Relaxed structures from a DFT study of these cases:
- As in place of one Si atom in the top plane of the Ni/Si-terminated NiSi(111) surface; axes b < a < c
- As in place of one Si atom 0.3 Å below the Ni/Si-terminated NiSi(111) surface; axes b < a < c
- As in place of one Si atom 2.5 Å below the Ni/Si-terminated NiSi(111) surface; axes b < a < c
- As in place of one Si atom 4.9 Å below the Ni/Si-terminated NiSi(111) surface; axes b < a < c

They can include metastable forms, forms that only their symmetry keeps from distorting, and reference structures, such as a clean host or a free molecule. Many lattices were held, and may come from another functional. Learned potentials proposed many of the starting structures, and made any amorphous part.

A slab (1 As, 36 Ni and 39 Si atoms), relaxed in rev-vdW-DF2 with the first 26 atoms held:
76
Lattice="10.154 0 0 -0.47 7.5943 0 0 0 24.3" pbc="T T F"
Si 8.977 0.833 5.5
Si 3.665 4.63 5.5
Ni 1.128 0.699 5.714
Ni 5.97 4.496 5.714
Si 5.958 2.223 5.849
Si 0.646 6.02 5.849
Si 3.379 1.497 5.925
Si 8.221 5.294 5.925
Ni 8.209 3.022 6.06
Ni 2.897 6.819 6.06
Si 0.36 2.887 6.274
Si 5.202 6.684 6.274
Ni 7.278 0.711 7.01
Ni 1.966 4.508 7.01
Ni 4.285 3.147 7.279
Ni 9.127 6.944 7.279
Si 1.049 0.97 8.015
Si 5.891 4.768 8.015
Ni 3.354 0.836 8.229
Ni 8.196 4.633 8.229
Si 5.605 1.635 8.44
Si 8.184 2.361 8.365
Si 0.293 5.432 8.44
Si 2.872 6.158 8.365
Ni 0.281 3.159 8.575
Ni 5.123 6.956 8.575
Si 2.585 3.022 8.78
Si 7.427 6.82 8.772
Ni 4.191 4.646 9.549
Ni 9.505 0.851 9.553
Ni 6.493 3.293 9.807
Ni 1.184 7.091 9.802
Si 3.244 1.14 10.524
Si 8.083 4.937 10.518
Ni 0.25 4.8 10.743
Ni 5.563 1.006 10.758
Si 7.813 1.773 10.943
Si 0.219 2.53 10.881
Si 2.502 5.57 10.946
Si 5.06 6.324 10.886
Ni 2.473 3.302 11.109
Ni 7.313 7.095 11.091
Si 4.791 3.178 11.329
Si 9.633 6.972 11.317
Ni 1.53 1.025 12.034
Ni 6.377 4.812 12.037
Ni 8.688 3.46 12.262
Ni 3.375 7.256 12.264
Si 5.425 1.27 13.092
Si 0.132 5.075 13.069
Ni 7.74 1.138 13.225
Ni 2.442 4.938 13.249
Si 2.413 2.664 13.437
Si 7.243 6.471 13.419
Si 9.981 1.96 13.477
Si 4.675 5.75 13.477
Ni 4.674 3.468 13.626
Ni 9.514 7.271 13.597
Si 6.993 3.31 13.772
Si 1.674 7.121 13.766
Ni 8.572 4.966 14.541
Ni 3.724 1.156 14.594
Ni 0.724 3.622 14.864
Ni 5.574 7.398 14.86
Si 7.536 1.388 15.628
Si 2.246 5.231 15.623
Ni 9.912 1.372 15.708
Ni 4.598 5.176 15.707
Ni 1.351 7.409 15.95
Si 2.034 2.107 16.005
Si 4.461 2.942 15.982
Ni 6.678 3.607 15.958
Si 6.903 5.887 16.007
Si 9.304 6.727 15.954
Si 8.952 3.374 16.236
As 3.719 7.239 16.52

A slab (1 As, 36 Ni and 39 Si atoms), relaxed in rev-vdW-DF2 with the first 26 atoms held:
76
Lattice="10.154 0 0 -0.47 7.5943 0 0 0 24.3" pbc="T T F"
Si 8.977 0.833 5.5
Si 3.665 4.63 5.5
Ni 1.128 0.699 5.714
Ni 5.97 4.496 5.714
Si 5.958 2.223 5.849
Si 0.646 6.02 5.849
Si 3.379 1.497 5.925
Si 8.221 5.294 5.925
Ni 8.209 3.022 6.06
Ni 2.897 6.819 6.06
Si 0.36 2.887 6.274
Si 5.202 6.684 6.274
Ni 7.278 0.711 7.01
Ni 1.966 4.508 7.01
Ni 4.285 3.147 7.279
Ni 9.127 6.944 7.279
Si 1.049 0.97 8.015
Si 5.891 4.768 8.015
Ni 3.354 0.836 8.229
Ni 8.196 4.633 8.229
Si 5.605 1.635 8.44
Si 8.184 2.361 8.365
Si 0.293 5.432 8.44
Si 2.872 6.158 8.365
Ni 0.281 3.159 8.575
Ni 5.123 6.956 8.575
Si 2.584 3.022 8.774
Si 7.428 6.818 8.767
Ni 4.192 4.649 9.548
Ni 9.505 0.851 9.561
Ni 6.494 3.294 9.802
Ni 1.17 7.089 9.813
Si 3.233 1.138 10.52
Si 8.085 4.938 10.52
Ni 5.557 1.006 10.739
Ni 0.248 4.804 10.763
Si 7.813 1.778 10.944
Si 0.221 2.527 10.892
Si 2.499 5.572 10.942
Si 5.055 6.326 10.881
Ni 2.466 3.299 11.092
Ni 7.299 7.099 11.075
Si 4.785 3.175 11.312
Si 9.619 6.976 11.356
Ni 6.371 4.814 12.025
Ni 1.53 1.013 12.051
Ni 8.696 3.462 12.272
Ni 3.381 7.261 12.261
Si 5.442 1.289 13.059
Si 0.126 5.072 13.092
Ni 7.743 1.134 13.222
Ni 2.437 4.925 13.222
Si 2.401 2.667 13.419
Si 7.26 6.468 13.392
Si 9.975 1.932 13.487
Si 4.674 5.75 13.463
Ni 4.669 3.471 13.599
Ni 9.525 7.24 13.67
Si 6.994 3.322 13.775
Si 1.695 7.1 13.777
Ni 3.742 1.171 14.539
Ni 8.56 4.964 14.568
Ni 5.554 7.415 14.843
Ni 0.713 3.596 14.861
Si 7.538 1.401 15.607
Si 2.234 5.174 15.616
Ni 9.918 1.374 15.727
Ni 4.593 5.161 15.691
Si 2.083 2.12 16.014
Si 4.481 2.924 15.958
Ni 6.689 3.614 15.967
Si 6.835 5.892 15.952
Ni 1.407 7.436 15.958
As 9.341 6.71 16.215
Si 3.655 7.171 16.241
Si 8.967 3.376 16.267

A slab (1 As, 36 Ni and 39 Si atoms), relaxed in rev-vdW-DF2 with the first 26 atoms held:
76
Lattice="10.154 0 0 -0.47 7.5943 0 0 0 24.3" pbc="T T F"
Si 8.977 0.833 5.5
Si 3.665 4.63 5.5
Ni 1.128 0.699 5.714
Ni 5.97 4.496 5.714
Si 5.958 2.223 5.849
Si 0.646 6.02 5.849
Si 3.379 1.497 5.925
Si 8.221 5.294 5.925
Ni 8.209 3.022 6.06
Ni 2.897 6.819 6.06
Si 0.36 2.887 6.274
Si 5.202 6.684 6.274
Ni 7.278 0.711 7.01
Ni 1.966 4.508 7.01
Ni 4.285 3.147 7.279
Ni 9.127 6.944 7.279
Si 1.049 0.97 8.015
Si 5.891 4.768 8.015
Ni 3.354 0.836 8.229
Ni 8.196 4.633 8.229
Si 5.605 1.635 8.44
Si 8.184 2.361 8.365
Si 0.293 5.432 8.44
Si 2.872 6.158 8.365
Ni 0.281 3.159 8.575
Ni 5.123 6.956 8.575
Si 2.585 3.022 8.775
Si 7.426 6.818 8.772
Ni 9.502 0.851 9.55
Ni 4.194 4.643 9.548
Ni 6.496 3.293 9.811
Ni 1.182 7.09 9.811
Si 3.24 1.143 10.515
Si 8.087 4.94 10.518
Ni 5.561 1.004 10.757
Ni 0.259 4.805 10.761
Si 7.81 1.767 10.945
Si 0.21 2.532 10.882
Si 2.514 5.563 10.936
Si 5.07 6.317 10.88
Ni 2.47 3.297 11.101
Ni 7.307 7.094 11.093
Si 4.789 3.173 11.325
Si 9.621 6.97 11.319
Ni 1.513 1.042 12.026
Ni 6.382 4.815 12.045
Ni 3.407 7.252 12.246
Ni 8.675 3.458 12.26
Si 5.446 1.281 13.094
Si 0.107 5.033 13.08
Ni 7.744 1.138 13.236
Ni 2.438 4.921 13.244
Si 2.409 2.678 13.437
Si 7.249 6.469 13.426
Si 9.968 1.974 13.5
Si 4.691 5.747 13.486
Ni 4.676 3.47 13.612
Ni 9.478 7.273 13.609
Si 6.998 3.323 13.792
As 1.691 7.136 13.811
Ni 3.765 1.208 14.62
Ni 8.584 4.984 14.583
Ni 0.737 3.623 14.894
Ni 5.573 7.414 14.883
Si 7.559 1.396 15.64
Ni 9.937 1.384 15.735
Si 2.284 5.139 15.71
Ni 4.635 5.182 15.726
Si 2.062 2.108 16.049
Si 4.499 2.954 15.989
Ni 6.707 3.622 15.983
Si 6.912 5.91 16.034
Si 9.308 6.751 16
Ni 1.401 7.405 16.062
Si 8.969 3.377 16.272
Si 3.687 7.172 16.319

A slab (1 As, 36 Ni and 39 Si atoms), relaxed in rev-vdW-DF2 with the first 26 atoms held:
76
Lattice="10.154 0 0 -0.47 7.5943 0 0 0 24.3" pbc="T T F"
Si 8.977 0.833 5.5
Si 3.665 4.63 5.5
Ni 1.128 0.699 5.714
Ni 5.97 4.496 5.714
Si 5.958 2.223 5.849
Si 0.646 6.02 5.849
Si 3.379 1.497 5.925
Si 8.221 5.294 5.925
Ni 8.209 3.022 6.06
Ni 2.897 6.819 6.06
Si 0.36 2.887 6.274
Si 5.202 6.684 6.274
Ni 7.278 0.711 7.01
Ni 1.966 4.508 7.01
Ni 4.285 3.147 7.279
Ni 9.127 6.944 7.279
Si 1.049 0.97 8.015
Si 5.891 4.768 8.015
Ni 3.354 0.836 8.229
Ni 8.196 4.633 8.229
Si 5.605 1.635 8.44
Si 8.184 2.361 8.365
Si 0.293 5.432 8.44
Si 2.872 6.158 8.365
Ni 0.281 3.159 8.575
Ni 5.123 6.956 8.575
Si 2.586 3.021 8.778
Si 7.419 6.814 8.773
Ni 9.486 0.873 9.532
Ni 4.197 4.648 9.556
Ni 6.483 3.289 9.804
Ni 1.218 7.09 9.795
Si 3.256 1.149 10.53
Si 8.064 4.895 10.521
Ni 5.565 1.006 10.759
Ni 0.26 4.783 10.769
Si 0.225 2.528 10.903
Si 5.064 6.324 10.896
Si 7.805 1.787 10.962
Si 2.526 5.568 10.951
Ni 2.476 3.3 11.102
Ni 7.281 7.097 11.1
Si 4.794 3.183 11.335
As 9.644 6.994 11.338
Ni 1.573 1.053 12.091
Ni 6.383 4.823 12.065
Ni 8.7 3.465 12.291
Ni 3.388 7.266 12.28
Si 5.453 1.287 13.09
Si 0.148 5.037 13.137
Ni 2.443 4.946 13.235
Ni 7.756 1.147 13.255
Si 9.991 1.97 13.539
Si 2.421 2.692 13.458
Si 4.676 5.766 13.51
Si 7.244 6.479 13.454
Ni 4.683 3.484 13.618
Ni 9.528 7.274 13.674
Si 7.002 3.323 13.806
Si 1.707 7.115 13.822
Ni 3.754 1.185 14.574
Ni 8.581 4.979 14.589
Ni 0.754 3.612 14.931
Ni 5.584 7.423 14.896
Si 7.571 1.399 15.661
Si 2.271 5.192 15.66
Ni 4.64 5.18 15.743
Ni 9.951 1.384 15.772
Si 4.498 2.943 15.984
Ni 6.713 3.621 15.998
Si 6.917 5.91 16.047
Si 9.339 6.738 15.997
Ni 1.403 7.411 16.009
Si 2.101 2.1 16.063
Si 8.98 3.382 16.298
Si 3.673 7.184 16.276
